Relaxed structures: I4/mmm In(110) on R-3m KPrTe2(10-14)

4 cells of In(110) on 1 of KPrTe2(10-14), with [1-10] along [1-210]; the film is strained by +2.9% and −1.1% in the plane and −1.7% along its normal. The learned potential PET-MAD placed the film on the substrate, for up to three pairs of terminations. DFT then relaxed up to 6 Å on each side of the interface, with the rest of the substrate held and the rest of the film rigid, and the same atoms of each slab alone.

The interface (20 In, 7 K, 7 Pr and 14 Te atoms), relaxed in r2SCAN+rVV10:
48
Lattice="4.6261 0 0 0 9.7197 0 0 0 46.08" pbc="T T F"
Te 2.319 8.751 6.796
K 0.006 6.1 6.956
Te 2.314 3.392 7.114
Pr 0.003 1.121 7.194
Te 4.625 1.257 10.32
Pr 2.313 3.522 10.346
K 2.313 8.35 10.335
Te 4.622 5.741 10.479
Te 2.313 3.548 13.601
K 0 0.912 13.736
Pr 0 5.772 13.736
Te 2.313 7.997 13.871
Te 0 5.75 16.948
K 2.313 3.114 17.083
Pr 2.313 7.974 17.083
Te 0 0.479 17.218
Te 2.313 7.951 20.295
Pr 0 0.456 20.43
K 0 5.316 20.43
Te 2.313 2.681 20.565
Te 4.621 0.461 23.632
Pr 2.308 2.693 23.764
K 2.308 7.549 23.778
Te 4.621 4.919 23.938
Te 2.302 2.66 26.934
K 4.612 0.059 27.067
Pr 4.617 4.88 27.117
Te 2.308 7.082 27.28
In 4.556 2.741 30.043
In 4.554 7.568 30.102
In 2.242 0.267 30.177
In 2.234 5.103 30.183
In 4.553 0.312 32.445
In 2.244 2.7 32.413
In 4.55 5.115 32.447
In 2.247 7.557 32.436
In 2.242 0.307 34.671
In 4.555 2.737 34.671
In 2.242 5.167 34.671
In 4.555 7.597 34.671
In 4.555 0.301 36.963
In 2.242 2.731 36.963
In 4.555 5.161 36.963
In 2.242 7.591 36.963
In 2.243 0.306 39.281
In 4.556 2.736 39.281
In 2.243 5.166 39.281
In 4.556 7.596 39.281

The slab of R-3m KPrTe2(10-14) alone (7 K, 7 Pr and 14 Te atoms), relaxed in r2SCAN+rVV10:
28
Lattice="4.6261 0 0 0 9.7197 0 0 0 33.6" pbc="T T F"
Te 2.319 8.751 6.516
K 0.006 6.1 6.676
Te 2.314 3.392 6.834
Pr 0.003 1.121 6.914
Te 4.625 1.257 10.04
Pr 2.313 3.522 10.066
K 2.313 8.35 10.055
Te 4.622 5.741 10.199
Te 2.313 3.548 13.32
K 0 0.912 13.455
Pr 0 5.772 13.455
Te 2.313 7.997 13.59
Te 0 5.75 16.667
K 2.313 3.114 16.802
Pr 2.313 7.974 16.802
Te 0 0.479 16.938
Te 2.313 7.951 20.015
Pr 0 0.456 20.149
K 0 5.316 20.149
Te 2.313 2.681 20.285
Te 4.626 0.474 23.386
Pr 2.313 2.669 23.522
Te 4.625 4.935 23.531
K 2.313 7.59 23.537
Pr 0 5.073 26.608
Te 2.313 2.82 26.733
K 0 0.107 26.951
Te 2.312 7.152 27.049

The strained slab of I4/mmm In(110) alone (20 In atoms), relaxed in r2SCAN+rVV10:
20
Lattice="4.6261 0 0 0 9.7197 0 0 0 22.4" pbc="T T F"
In 2.241 0.315 6.649
In 4.554 2.745 6.649
In 2.241 5.175 6.649
In 4.554 7.605 6.649
In 4.554 0.313 8.991
In 2.241 2.743 8.991
In 4.554 5.173 8.991
In 2.241 7.603 8.991
In 2.241 0.313 11.2
In 4.555 2.743 11.2
In 2.241 5.173 11.2
In 4.555 7.603 11.2
In 4.555 0.307 13.492
In 2.242 2.737 13.492
In 4.555 5.167 13.492
In 2.242 7.597 13.492
In 2.242 0.313 15.81
In 4.555 2.742 15.81
In 2.242 5.172 15.81
In 4.555 7.602 15.81
